Relaxed structures: BiOBr on CdI2

In the stack, the two sheets are strained by up to about 3% to share a cell.

The stack (Bi24Br24Cd12I24O24), relaxed in r2SCAN+rVV10:
108
Lattice="12.5438 0 0 -4.5851 14.7674 0 0 0 26.8025" pbc="T T F"
I 2.058 1.23 6.981
I 6.244 1.227 6.987
I 10.419 1.228 6.985
I -0.138 4.928 6.977
I 4.051 4.924 6.984
I 8.227 4.924 6.983
I -2.326 8.619 6.985
I 1.86 8.617 6.99
I 6.04 8.616 6.991
I -0.331 12.306 6.989
I 3.851 12.304 6.993
I 8.029 12.306 6.99
Cd 4.182 0.001 8.727
Cd 8.363 0.001 8.733
Cd 1.991 3.693 8.715
Cd 6.175 3.694 8.725
Cd 10.348 3.692 8.718
Cd -0.203 7.383 8.723
Cd 3.982 7.385 8.73
Cd 8.159 7.384 8.728
Cd -2.393 11.073 8.728
Cd 1.787 11.076 8.733
Cd 5.969 11.075 8.734
Cd 7.958 14.765 8.724
I -0.064 2.472 10.437
I 4.125 2.446 10.452
I 8.298 2.467 10.472
I 1.91 6.137 10.45
I 6.093 6.149 10.478
I 10.264 6.163 10.452
I -0.277 9.838 10.474
I 3.908 9.838 10.492
I 8.083 9.853 10.484
I -2.448 13.541 10.465
I 1.733 13.528 10.483
I 5.909 13.546 10.485
Br 8.481 0.775 14.121
Br 3.523 3.262 14.146
Br 7.338 4.475 14.114
Br -1.392 5.699 14.147
Br 6.189 8.174 14.115
Br -2.55 9.396 14.118
Br 1.253 10.638 14.121
Br 5.04 11.857 14.121
Br -3.719 13.086 14.134
Br 0.085 14.329 14.115
Br -0.27 2.005 14.165
Br 2.401 6.955 14.15
Bi 2.211 0.783 15.713
Bi 6.011 2.013 15.709
Bi 9.806 3.246 15.712
Bi 1.064 4.477 15.715
Bi 4.864 5.708 15.709
Bi 8.658 6.941 15.71
Bi -0.084 8.17 15.711
Bi 3.717 9.4 15.705
Bi 7.513 10.631 15.707
Bi -1.228 11.86 15.709
Bi 2.572 13.089 15.705
Bi 6.368 14.321 15.709
O 0.309 0.166 16.936
O 4.109 1.401 16.933
O 7.906 2.63 16.932
O -0.838 3.86 16.938
O 2.964 5.095 16.937
O 6.763 6.323 16.932
O -1.983 7.553 16.933
O 1.816 8.788 16.935
O 5.616 10.014 16.934
O -3.129 11.243 16.932
O 0.668 12.478 16.932
O 4.467 13.705 16.934
O 6.58 0.171 16.969
O 10.378 1.4 16.975
O 1.636 2.631 16.975
O 5.437 3.861 16.97
O 9.234 5.093 16.972
O 0.49 6.325 16.974
O 4.292 7.554 16.972
O 8.089 8.783 16.971
O -0.657 10.016 16.97
O 3.143 11.247 16.971
O 6.941 12.474 16.973
O -1.803 13.706 16.971
Bi 8.483 0.783 18.196
Bi -0.263 2.014 18.195
Bi 3.535 3.248 18.195
Bi 7.335 4.477 18.197
Bi -1.409 5.707 18.196
Bi 2.39 6.94 18.195
Bi 6.187 8.17 18.196
Bi -2.556 9.399 18.196
Bi 1.245 10.631 18.195
Bi 5.043 11.86 18.195
Bi -3.703 13.09 18.195
Bi 0.098 14.322 18.196
Br 2.21 0.787 19.78
Br 6.009 2.017 19.78
Br 9.807 3.247 19.781
Br 1.063 4.479 19.78
Br 4.864 5.709 19.78
Br 8.662 6.938 19.781
Br -0.084 8.171 19.78
Br 3.717 9.401 19.78
Br 7.516 10.63 19.781
Br -1.23 11.863 19.78
Br 2.57 13.093 19.78
Br 6.369 14.322 19.781
